Relaxed structures: amorphous SiO2/HfO2 with an oxide layer of 75% Gd and 25% Nb

Each slab has the added oxide between SiO2 below and HfO2 above. Learned potentials melted, quenched and relaxed it. DFT then relaxed only its middle, for up to 12 steps.

A slab (Gd6Hf24Nb2O110Si24), relaxed in r2SCAN:
166
Lattice="10.5 0 0 0 10.5 0 0 0 29" pbc="T T F"
O 2.17 0.05 5.299
O 4.675 0.869 5.325
O 9.89 1.242 5.259
O 7.197 1.579 5.502
O 4.207 8.718 5.661
O 5.341 3.475 5.78
Si 3.661 10.243 5.929
Si 0.76 0.581 5.952
Si 5.706 1.906 6.044
O 4.379 6.017 6.038
O 2.787 3.875 6.141
Si 8.631 1.666 6.252
Si 4.265 4.461 6.494
Si 4.683 7.5 6.651
O 0.191 9.733 6.659
O 8.65 3.185 6.841
O 0.354 4.46 6.809
O 1.183 1.843 6.877
O 6.298 7.531 6.913
Si 1.56 3.396 7.088
O 8.454 5.859 7.216
Si 9.352 4.511 7.445
O 8.646 0.603 7.494
O 3.704 10.429 7.554
O 5.608 1.663 7.661
Si 7.62 7.162 7.8
O 8.622 8.437 7.797
Si 9.533 9.768 7.801
O 3.813 7.754 8.007
O 4.452 4.374 8.118
Si 4.726 0.668 8.584
O 2.054 3.38 8.634
O 9.582 4.357 9.041
Si 3.298 4.29 9.258
O 7.624 6.546 9.335
O 10.166 9.68 9.284
Si 3.1 7.327 9.371
O 2.688 5.776 9.497
O 10.222 6.97 9.534
O 1.853 8.309 9.488
O 3.742 1.491 9.627
O 5.381 10.012 9.577
Si 9.096 5.845 9.785
Si 0.339 8.4 10.052
O 1.166 1.287 10.479
O 4.203 7.69 10.498
O 4.173 3.91 10.579
Si 2.746 1.029 10.834
Si 4.66 9.197 10.838
O 9.038 2.012 11.035
O 6.317 2.211 11.047
O 3.297 10.035 11.211
Si 0.134 2.265 11.338
O 9.011 5.721 11.387
Si 5.478 3.579 11.478
O 0.64 3.775 11.46
O 6.669 4.679 11.509
O 0.325 8.588 11.632
Si 7.662 1.632 11.795
O 7.497 0.043 12.048
O 5.574 8.927 12.15
O 2.854 1.799 12.287
Si 7.846 5.302 12.434
O 0.257 1.692 12.904
O 4.962 3.416 12.996
Si 6.463 9.854 13.122
O 8.863 4.237 13.286
Gd 0.605 4.94 13.304
O 7.547 2.141 13.37
Si 1.766 1.617 13.49
O 7.295 6.364 13.46
Gd 0.764 8.518 13.712
O 5.341 0.362 13.822
O 2.322 6.513 13.926
O 10.091 6.732 13.948
O 1.949 0.198 14.208
Hf 5.704 2.307 14.396
O 7.343 9.259 14.366
O 1.899 2.971 14.464
Nb 8.589 3.239 14.973
O 6.856 3.913 15.217
Gd 8.361 7.059 15.159
O 9.723 8.932 15.411
O 9.511 1.595 15.507
Gd 3.626 10.041 15.477
O 4.003 2.004 15.618
O 9.914 4.486 15.649
Nb 3.143 6.729 15.606
O 4.629 7.946 15.557
O 3.461 4.717 15.674
O 2.081 8.421 15.674
O 6.908 1.364 15.801
Si 2.881 3.217 15.806
Hf 8.37 10.423 15.81
O 1.871 3.038 17.11
O 1.774 6.374 17.161
O 7.177 9.698 17.332
O 6.921 6.638 17.446
Gd 0.521 8.488 17.362
O 1.847 10.486 17.393
O 9.598 6.593 17.458
O 4.484 10.02 17.581
O 9.612 10.409 17.574
Gd 5.762 1.512 17.748
O 7.053 3.405 17.712
Hf 0.284 4.952 17.695
O 4.368 6.595 17.689
O 9.851 3.137 17.845
O 4.461 3.379 17.767
Hf 0.465 1.434 17.937
Hf 5.684 8.303 17.938
Hf 5.788 4.946 18.102
O 1.852 4.845 19.143
Hf 2.97 6.62 19.146
Hf 8.349 6.709 19.13
O 2.013 8.39 19.072
Hf 3.065 10.2 19.101
Hf 3.085 3.186 19.188
Hf 8.339 3.157 19.193
Hf 8.336 10.067 19.173
O 7.307 1.327 19.259
O 1.882 1.533 19.35
O 7.093 8.361 19.405
O 7.16 5.04 19.541
O 9.702 5.015 19.513
O 9.651 8.421 19.529
O 4.365 1.388 19.593
O 9.766 1.351 19.633
O 4.461 8.409 19.588
O 4.412 4.974 19.672
O 8.542 3.166 21.247
O 8.536 6.676 21.248
O 8.532 10.177 21.245
O 3.291 3.172 21.251
O 3.284 6.681 21.255
O 3.282 10.179 21.252
O 0.569 3.174 21.439
O 5.819 3.174 21.439
O 0.562 6.676 21.446
O 5.811 6.677 21.449
O 0.56 10.177 21.446
O 5.81 10.175 21.447
Hf 4.697 1.426 21.734
Hf 9.947 1.426 21.731
Hf 4.702 4.923 21.735
Hf 9.953 4.921 21.73
Hf 4.695 8.427 21.74
Hf 9.947 8.427 21.732
Hf 2.034 3.174 22.833
Hf 7.286 3.171 22.83
Hf 2.033 6.676 22.837
Hf 7.285 6.674 22.832
Hf 2.03 10.177 22.836
Hf 7.283 10.175 22.832
O 3.326 1.426 23.208
O 8.576 1.421 23.205
O 3.329 4.925 23.204
O 8.58 4.92 23.198
O 3.324 8.431 23.212
O 8.576 8.426 23.203
O 0.883 1.429 23.261
O 6.135 1.427 23.26
O 0.889 4.923 23.259
O 6.141 4.922 23.26
O 0.883 8.426 23.259
O 6.136 8.425 23.262

A slab (Gd6Hf24Nb2O110Si24), relaxed in r2SCAN:
166
Lattice="10.5 0 0 0 10.5 0 0 0 30" pbc="T T F"
O 2.688 8.373 5.48
O 5.634 8.903 5.52
O 8.114 7.74 5.577
O 8.917 5.226 5.812
O 0.233 7.231 5.802
O 9.83 2.774 6.025
O 7.098 3.295 6.229
O 2.514 5.866 6.15
Si 9.237 6.753 6.24
Si 4.132 8.754 6.182
O 1.936 1.716 6.301
Si 1.753 7.309 6.327
Si 7.04 8.724 6.324
O 4.581 2.198 6.49
Si 8.638 3.799 6.526
O 4.945 4.82 6.471
O 7.721 10.191 6.543
O 3.812 10.216 6.79
O 10.269 0.332 6.896
Si 0.407 1.832 6.852
Si 5.612 3.394 6.894
Si 3.354 1.25 7.001
Si 3.883 5.871 7.045
O 4.424 7.41 7.07
Si 8.854 0.055 7.656
O 6.888 8.104 7.846
O 9.16 6.843 7.863
O 1.863 7.658 7.947
O 8.757 3.938 8.152
O 0.353 2.418 8.39
O 8.46 1.379 8.506
O 5.71 3.415 8.498
O 3.043 1.366 8.57
O 3.432 5.638 8.6
Si 8.254 7.881 8.717
O 9.001 9.326 8.7
Si 9.342 2.672 8.984
Si 2.546 6.866 9.225
Si 3.047 1.883 10.081
Si 5.529 3.48 10.106
O 1.435 6.127 10.104
O 8.205 7.293 10.218
O 3.175 7.982 10.258
O 2.14 3.129 10.41
O 4.608 2.221 10.48
O 9.392 2.643 10.601
O 6.973 3.338 10.828
O 4.946 4.826 10.83
O 2.615 0.595 10.956
Gd 1.26 4.619 11.543
Si 8.119 2.56 11.632
Si 8.792 6.902 11.682
O 9.532 5.479 11.949
Si 3.143 7.916 11.878
O 7.432 1.168 12.189
O 9.844 8.058 12.233
Si 4.606 5.39 12.316
O 4.411 7.01 12.286
Si 2.836 0.4 12.53
O 1.832 7.148 12.61
O 7.505 7.07 12.663
O 3.196 9.314 12.658
O 3.253 4.777 12.948
O 4.279 1.126 12.953
O 8.701 3.185 12.993
Si 0.415 7.635 13.347
O 1.731 1.049 13.445
O 5.825 5.19 13.375
Nb 6.029 1.169 13.559
O 0.967 3.948 13.923
Si 6.917 6.27 13.918
Nb 9.575 4.397 14.162
O 0.083 6.346 14.301
O 0.88 8.76 14.37
O 6.127 2.753 14.528
O 8.043 5.445 14.727
Gd 2.266 5.81 14.799
O 5.979 10.384 14.86
O 6.28 7.286 14.996
Gd 1.619 2.133 15.314
O 9.492 3.222 15.606
O 10.383 0.257 15.673
O 3.787 7.035 15.763
Si 1.01 9.589 15.751
O 2.442 10.361 15.821
O 3.883 2.123 16.187
Si 5.298 6.903 16.227
Hf 5.472 3.167 16.386
Gd 4.449 10.369 16.536
O 1.806 4.856 16.692
O 5.676 5.332 16.738
Gd 9.178 1.474 16.932
O 6.695 1.73 16.97
O 0.953 8.572 17.017
O 0.728 2.158 17.393
O 5.638 8.04 17.395
O 5.487 3.309 18.567
Hf 1.704 5.172 18.585
O 5.417 0 18.666
O 8.168 3.152 18.7
Gd 6.918 5.122 18.703
O 2.816 7.003 18.728
O 7.999 10.479 18.709
O 2.81 3.365 18.843
O 7.881 7.148 18.774
O 2.75 10.447 18.751
O 0.204 10.455 18.793
Hf 1.339 8.626 18.958
Hf 6.716 8.821 18.958
Hf 1.449 1.665 19.116
Hf 6.644 1.662 19.081
O 0.292 6.683 19.101
O 0.353 3.985 19.462
O 5.242 5.38 20.103
Hf 4.135 3.501 20.258
Hf 9.233 7.075 20.28
O 5.232 8.538 20.256
Hf 4.038 10.443 20.29
Hf 9.366 10.434 20.304
Hf 9.3 3.321 20.356
Hf 3.939 6.927 20.352
O 5.213 1.708 20.521
O 10.474 1.662 20.545
O 10.447 8.705 20.506
O 8.306 5.187 20.669
O 7.931 8.763 20.742
O 2.756 1.64 20.799
O 7.931 1.633 20.774
O 2.751 5.201 20.752
O 2.708 8.717 20.758
O 3.887 3.446 22.415
O 9.139 3.438 22.418
O 3.894 6.938 22.415
O 9.142 6.941 22.415
O 3.892 10.436 22.418
O 9.142 10.438 22.417
O 1.363 3.439 22.613
O 6.613 3.439 22.611
O 1.369 6.941 22.607
O 6.617 6.94 22.614
O 1.366 10.44 22.613
O 6.616 10.438 22.609
Hf 2.478 1.69 22.902
Hf 7.73 1.689 22.901
Hf 2.481 5.19 22.899
Hf 7.729 5.189 22.901
Hf 2.485 8.69 22.901
Hf 7.734 8.69 22.902
Hf 5.142 3.439 23.999
Hf 10.393 3.438 24.001
Hf 5.147 6.939 24.001
Hf 10.399 6.939 23.997
Hf 5.149 10.437 23.999
Hf 10.397 10.437 24.001
O 1.042 1.688 24.428
O 3.853 1.695 24.37
O 6.293 1.688 24.424
O 9.101 1.69 24.374
O 1.043 5.19 24.422
O 3.85 5.192 24.376
O 6.292 5.188 24.425
O 9.102 5.192 24.372
O 1.049 8.688 24.424
O 3.858 8.688 24.375
O 6.299 8.691 24.427
O 9.108 8.691 24.375

A slab (Gd6Hf24Nb2O110Si24), relaxed in r2SCAN:
166
Lattice="10.5 0 0 0 10.5 0 0 0 29" pbc="T T F"
O 8.064 9.692 5.064
O 6.904 7.275 5.306
O 8.141 2.042 5.505
O 1.685 6.778 5.575
O 9.667 7.594 5.58
O 1.143 9.414 5.569
O 4.306 6.373 5.702
Si 8.178 8.204 5.769
O 1.596 1.596 5.883
O 2.412 4.269 5.943
Si 8.206 0.493 6.059
Si 0.683 7.931 6.103
Si 2.838 5.842 6.229
O 10.346 3.455 6.258
Si 5.647 7.048 6.358
Si 0.858 0.258 6.451
Si 1.409 3.101 6.516
O 9.749 0.4 6.573
Si 8.802 3.103 6.582
O 8.108 4.556 6.757
O 5.395 8.51 7.087
O 6.993 0.261 7.154
O 7.948 8.412 7.39
O 6.148 6.028 7.506
O 0.767 7.976 7.734
O 2.857 6.079 7.823
Si 6.639 9.309 7.822
O 8.52 2.298 7.979
O 1.36 10.481 7.974
O 1.627 2.932 8.103
Si 7.375 5.182 8.074
O 4.051 3.716 8.457
Si 0.899 9.18 8.824
O 6.852 3.969 9.008
Si 3.593 5.181 8.973
O 8.281 6.079 9.11
Si 2.835 2.811 9.18
Si 7.706 2.642 9.331
O 6.296 9.451 9.37
O 10.052 9.636 9.637
O 6.705 1.483 9.737
O 4.594 5.927 9.937
O 1.909 8.596 9.944
O 2.42 4.465 9.978
O 3.018 1.639 10.126
Si 6.523 0.087 10.493
O 8.722 2.883 10.572
Si 8.052 6.562 10.657
O 6.602 7.206 10.883
Si 9.326 9.31 11.034
O 0.084 4.665 11.094
O 9.109 7.717 11.078
O 7.974 10.214 11.208
Si 5.092 6.767 11.25
Si 2.493 8.013 11.331
O 4.098 8.037 11.291
Si 1.642 4.889 11.388
O 5.411 0.226 11.592
Si 9.21 3.999 11.642
O 1.997 6.453 11.557
O 8.208 5.306 11.688
O 10.114 9.855 12.379
O 2.072 3.819 12.482
O 5.059 5.966 12.625
O 2.004 8.902 12.571
O 3.866 1.908 13.014
Si 5.059 0.794 13.086
O 9.23 3.374 13.109
Gd 8.533 0.891 13.444
Si 0.708 9.197 13.482
Si 2.906 3.021 13.636
O 6.431 1.479 13.663
O 4.54 10.044 13.909
O 0.055 7.822 14.019
O 3.76 4.193 14.359
Hf 5.403 5.467 14.531
O 7.741 9.638 14.463
O 6.708 4.067 14.664
Gd 8.747 5.073 14.662
O 1.026 10.213 14.698
O 1.923 2.546 14.868
O 7.051 6.664 14.862
O 0.533 5.404 15.191
O 8.934 1.591 15.435
O 2.527 7.678 15.395
Gd 3.537 9.851 15.696
Nb 0.802 7.225 15.789
Hf 7.271 8.438 15.815
Gd 6.832 2.269 15.877
Gd 2.416 4.348 16.229
Gd 0.446 1.327 16.27
O 4.875 1.283 16.321
O 9.283 7.871 16.339
O 4.525 5.443 16.361
O 5.256 8.54 16.448
O 8.768 4.317 16.674
O 2.543 0.564 17.482
O 1.264 5.849 17.514
O 1.019 8.186 17.558
O 7.784 9.514 17.574
O 0.797 3.176 17.707
O 6.064 3.171 17.918
Hf 10.004 4.798 18.097
O 6.392 6.631 18.07
O 10.48 10.434 18.052
Hf 5.024 5 18.222
Nb 9.597 8.732 18.169
Hf 4.452 1.537 18.25
O 3.461 3.567 18.27
Hf 4.84 8.175 18.41
O 5.289 10.196 18.493
O 9.469 6.712 18.652
O 3.696 6.381 18.858
O 8.187 1.4 19.063
O 3.028 8.734 19.121
Hf 1.769 6.988 19.21
Hf 1.724 10.36 19.307
Hf 1.837 3.034 19.539
O 8.54 4.619 19.507
Hf 7.086 10.267 19.455
Hf 7.276 3.038 19.576
Hf 7.635 6.623 19.641
O 3.084 1.407 19.758
O 8.434 8.632 19.782
O 0.914 4.941 19.883
O 0.587 8.573 19.939
O 0.606 1.538 20
O 5.829 1.571 20.009
O 6.024 4.93 20.006
O 6.006 8.311 20.01
O 1.84 3.226 21.607
O 7.096 3.223 21.615
O 1.845 6.722 21.607
O 7.096 6.716 21.612
O 1.84 10.219 21.606
O 7.09 10.225 21.614
O 4.566 3.222 21.8
O 9.816 3.226 21.811
O 4.568 6.722 21.808
O 9.817 6.726 21.803
O 4.564 10.225 21.809
O 9.81 10.222 21.798
Hf 0.426 1.472 22.087
Hf 5.681 1.474 22.098
Hf 0.431 4.976 22.092
Hf 5.683 4.971 22.095
Hf 0.43 8.476 22.088
Hf 5.678 8.473 22.095
Hf 3.093 3.222 23.191
Hf 8.344 3.223 23.201
Hf 3.092 6.721 23.194
Hf 8.346 6.722 23.196
Hf 3.09 10.222 23.193
Hf 8.344 10.222 23.195
O 1.793 1.472 23.559
O 4.235 1.477 23.619
O 7.046 1.476 23.574
O 9.488 1.468 23.615
O 1.795 4.977 23.569
O 4.237 4.968 23.614
O 7.047 4.972 23.573
O 9.49 4.977 23.62
O 1.797 8.474 23.564
O 4.238 8.472 23.619
O 7.049 8.472 23.565
O 9.491 8.475 23.616

A slab (Gd6Hf24Nb2O110Si24), relaxed in r2SCAN:
166
Lattice="10.5 0 0 0 10.5 0 0 0 29" pbc="T T F"
O 3.106 8.949 5.089
O 0.48 10.253 5.118
O 5.95 8.423 5.241
O 4.925 0.256 5.57
O 8.492 9.428 5.677
O 8.967 1.576 5.819
Si 4.584 9.181 5.767
Si 1.683 9.349 5.812
O 7.892 6.78 5.915
Si 9.61 0.079 5.997
Si 7.364 8.308 6.085
O 0.907 7.991 6.206
O 6.48 2.259 6.333
O 8.209 4.13 6.509
O 10.202 5.732 6.628
Si 8.014 2.541 6.741
Si 5.309 1.259 6.774
Si 8.597 5.654 6.859
O 3.987 2.076 7.142
O 2.145 10.183 7.124
Si 0.682 6.831 7.284
O 4.511 8.769 7.361
O 10.131 0.107 7.554
O 2.105 6.207 7.656
O 7.072 8.589 7.668
O 5.833 0.377 8.037
Si 1.116 0.447 8.117
O 1.533 2.036 8.102
O 8.243 2.182 8.313
Si 3.064 2.583 8.341
Si 5.747 9.278 8.307
O 3.358 4.165 8.408
O 8.265 6.064 8.409
O 0.012 7.313 8.689
Si 2.675 5.5 8.975
Si 9.155 6.927 9.487
O 1.238 10.317 9.54
O 3.543 1.805 9.729
Si 8.773 2.071 9.833
O 1.294 5.091 9.791
O 5.37 8.972 9.828
O 8.593 8.406 9.935
O 10.076 3.016 10.059
O 3.678 6.165 10.069
O 9.101 0.525 10.224
Si 0.65 4 10.8
O 9.429 6.079 10.789
O 7.635 2.491 10.919
Si 9.093 9.577 10.92
O 2.851 8.93 10.976
Si 1.542 9.877 11.03
Si 2.953 1.944 11.238
O 1.995 3.19 11.219
Si 4.474 9.009 11.174
O 0.114 9.262 11.53
Si 4.109 6.196 11.653
O 2.041 0.707 11.806
O 5.395 5.247 11.983
O 4.762 7.654 11.982
O 4.956 10.284 12.017
O 8.022 9.546 12.166
O 4.103 2.197 12.345
O 0.179 4.325 12.314
Si 7.669 2.623 12.527
O 2.945 5.833 12.693
O 7.569 4.221 12.836
O 7.437 6.916 12.752
Gd 9.811 6.264 12.901
Si 4.981 1.029 13.044
Si 6.585 5.503 13.029
O 6.492 1.665 13.211
O 8.947 2.039 13.325
Si 7.773 8.447 13.357
O 1.019 7.185 13.987
O 9.201 8.265 14.057
Gd 0.292 3.053 14.18
O 6.763 9.068 14.434
O 4.432 0.591 14.481
O 6.338 5.549 14.622
Nb 2.479 6.231 14.611
O 0.674 0.791 14.695
O 9.554 4.862 14.713
Gd 8.083 0.613 14.983
O 3.985 7.174 15.023
O 2.259 4.277 15.104
Hf 7.931 4.805 15.833
O 7.593 2.829 15.915
Gd 5.965 7.529 15.99
Gd 10.15 7.934 16.132
O 8.233 6.813 16.199
Hf 4.44 0.555 16.438
O 6.483 0.567 16.439
O 10.327 2.483 16.407
O 1.709 6.923 16.422
Nb 0.681 0.721 16.546
O 9.491 10.127 16.548
O 2.57 1.418 16.66
O 4.758 2.609 16.793
Hf 2.959 3.556 16.843
O 4.348 9.138 17.142
O 6.333 5.506 17.343
Hf 6.67 2.251 17.6
O 8.856 4.673 17.713
O 1.607 9.552 17.678
O 3.564 5.162 17.76
Hf 2.707 7.796 17.889
O 6.804 8.234 17.941
O 1.382 3.796 18.034
Hf 8.035 6.564 18.34
O 9.484 7.888 18.302
Hf 9.957 3.111 18.445
O 0.369 1.222 18.592
O 8.334 1.832 18.598
O 5.374 0.684 18.654
O 4.46 7.241 18.961
Hf 5.221 5.337 19.145
Hf 5.391 9.059 19.122
Gd 8.869 9.979 19.054
O 5.87 3.267 19.244
O 1.645 6.885 19.2
Hf 1.746 0.1 19.634
O 2.954 1.756 19.641
Hf 1.815 5.031 19.628
O 6.954 5.942 19.846
O 3.465 9.518 19.985
Hf 4.759 1.852 20.143
O 0.032 4.148 20.097
O 3.617 4.321 20.193
O 6.978 9.523 20.18
O 0.136 9.613 20.204
O 1.735 0.362 21.764
O 5.236 0.361 21.768
O 8.736 0.362 21.767
O 1.737 5.614 21.773
O 5.236 5.609 21.77
O 8.74 5.614 21.77
O 1.74 3.086 21.962
O 5.239 3.083 21.964
O 8.739 3.086 21.967
O 1.739 8.334 21.965
O 5.24 8.333 21.962
O 8.738 8.334 21.964
Hf 3.49 9.447 22.247
Hf 10.488 9.449 22.248
Hf 3.49 4.2 22.253
Hf 6.989 4.198 22.252
Hf 10.489 4.201 22.255
Hf 6.99 9.449 22.251
Hf 1.739 1.611 23.35
Hf 5.238 1.611 23.354
Hf 8.739 1.611 23.353
Hf 1.738 6.863 23.358
Hf 5.238 6.862 23.354
Hf 8.738 6.862 23.355
O 3.488 0.315 23.718
O 6.989 0.315 23.725
O 10.488 0.316 23.72
O 3.49 5.566 23.726
O 6.989 5.566 23.724
O 10.488 5.567 23.729
O 3.488 2.757 23.778
O 6.987 2.756 23.779
O 10.491 2.756 23.777
O 3.49 8.008 23.778
O 6.987 8.008 23.778
O 10.488 8.01 23.777

A slab (Gd6Hf24Nb2O110Si24), relaxed in r2SCAN:
166
Lattice="10.5 0 0 0 10.5 0 0 0 30" pbc="T T F"
O 5.563 3.87 5.494
O 8.309 4.967 5.508
O 2.836 3.386 5.728
O 0.028 6.51 5.767
O 0.514 9.245 5.883
O 0.252 3.848 5.991
O 1.137 1.319 6.186
Si 7.028 4.199 6.196
Si 9.777 5.136 6.23
O 6.629 0.207 6.388
O 9.182 0.542 6.407
O 7.637 2.713 6.404
Si 4.324 3.213 6.37
O 4.456 1.588 6.499
Si 1.472 2.885 6.464
O 4.326 9.26 6.547
Si 0.607 7.782 6.598
Si 0.201 0.11 6.718
Si 5.103 0.162 6.94
Si 7.81 1.194 6.904
O 2.194 7.564 6.916
O 6.644 5.121 7.491
Si 3.623 8.075 7.486
O 4.559 6.758 7.7
O 4.365 4.037 7.792
O 9.522 5.233 7.817
O 10.154 7.907 7.921
O 1.792 2.909 8.056
Si 5.218 5.362 8.259
O 0.399 10.289 8.34
O 5.194 0.178 8.548
O 7.838 1.337 8.505
O 3.38 8.829 8.912
Si 10.381 8.952 9.153
O 2.641 0.835 9.376
Si 1.532 2.059 9.449
Si 9.038 5.249 9.356
Si 3.867 10.284 9.462
O 10.387 1.91 9.568
O 8.535 3.74 9.603
Si 8.76 2.137 9.668
O 5.419 5.318 9.833
O 7.853 6.259 9.825
O 9.076 9.42 9.958
O 0.854 8.195 10.208
O 10.246 5.769 10.333
O 5.849 7.833 10.394
Si 6.434 6.333 10.589
O 1.936 2.707 10.879
O 4.296 9.906 10.988
O 8.232 1.822 11.2
Si 0.22 7.057 11.209
O 3.475 7.308 11.356
Si 4.701 8.386 11.378
Si 8.914 9.329 11.578
O 3.048 4.707 11.916
O 9.563 7.878 12.026
O 7.41 9.489 11.992
Si 2.81 3.125 12.175
O 6.35 5.956 12.155
O 9.738 0.08 12.304
Si 2.825 6.209 12.344
O 1.246 6.518 12.312
O 4.24 2.515 12.507
Si 8.871 1.435 12.649
O 5.13 8.321 12.946
O 9.886 2.562 13.293
O 1.927 2.89 13.588
O 7.772 1.244 13.896
O 3.378 6.365 13.876
O 1.505 9.565 13.943
Nb 6.03 6.438 14.04
Gd 6.78 9.506 14.02
O 7.87 7.099 14.107
Gd 5.493 2.53 14.229
Si 0.563 2.569 14.433
O 5.045 0.306 14.486
Gd 3.422 8.646 14.63
O 9.206 9.525 14.703
O 5.791 4.768 14.79
Si 0.342 9.919 14.928
O 0.314 6.257 15.072
O 0.165 1.055 15.214
Nb 9.461 7.479 15.198
O 5.552 7.811 15.331
O 0.527 3.568 15.69
Gd 2.221 5.429 15.697
Hf 8.407 0.846 16.119
O 4.135 2.409 16.107
O 6.98 2.215 16.21
O 0.364 8.849 16.221
O 6.917 10.071 16.257
O 3.46 9.812 16.433
Hf 4.986 0.471 16.483
O 3.004 7.28 16.455
O 8.639 7.237 16.768
O 8.927 1.907 17.722
O 2.259 4.622 17.821
O 8.97 9.998 17.885
O 1.946 1.973 18.016
Gd 0.184 3.324 17.98
O 5.355 1.627 18.131
Hf 3.7 2.936 18.121
Hf 7.111 3.048 18.136
O 5.397 4.243 18.089
O 8.601 4.464 18.052
Hf 3.273 8.482 18.072
Gd 7.217 8.515 18.119
O 5.188 9.488 18.164
O 1.768 9.825 18.284
Hf 0.062 8.713 18.352
O 1.477 7.318 18.665
O 6.841 6.688 19.194
O 9.272 7.478 19.18
O 3.882 6.852 19.284
Hf 2.074 5.682 19.589
Hf 8.66 5.681 19.626
Hf 5.301 0.361 19.736
Hf 8.92 0.694 19.658
Hf 1.839 0.75 19.672
O 7.217 1.754 19.684
Hf 5.347 5.506 19.657
O 3.653 1.725 19.841
O 0.073 1.832 19.81
O 0.17 4.835 19.876
O 3.584 4.358 20.112
O 3.58 9.659 20.127
O 7.123 9.718 20.075
O 0.023 9.753 20.116
O 7.084 4.365 20.178
O 5.345 0.348 21.756
O 1.84 0.35 21.757
O 8.843 0.352 21.757
O 1.849 5.601 21.77
O 5.348 5.6 21.77
O 8.85 5.605 21.776
O 1.844 3.074 21.962
O 5.347 3.073 21.959
O 8.846 3.077 21.965
O 1.848 8.321 21.954
O 5.346 8.319 21.955
O 8.847 8.324 21.962
Hf 0.098 9.439 22.238
Hf 3.597 9.437 22.236
Hf 7.096 9.437 22.241
Hf 0.097 4.192 22.258
Hf 3.596 4.189 22.25
Hf 7.096 4.191 22.256
Hf 1.843 1.599 23.345
Hf 5.344 1.599 23.343
Hf 8.843 1.599 23.346
Hf 1.85 6.854 23.352
Hf 5.347 6.853 23.353
Hf 8.849 6.856 23.359
O 0.092 0.304 23.714
O 3.595 0.306 23.708
O 7.093 0.304 23.713
O 0.104 5.558 23.733
O 3.6 5.557 23.725
O 7.097 5.558 23.73
O 0.094 2.746 23.779
O 3.594 2.747 23.774
O 7.093 2.746 23.778
O 0.101 8.002 23.772
O 3.598 8.002 23.773
O 7.095 8.001 23.774
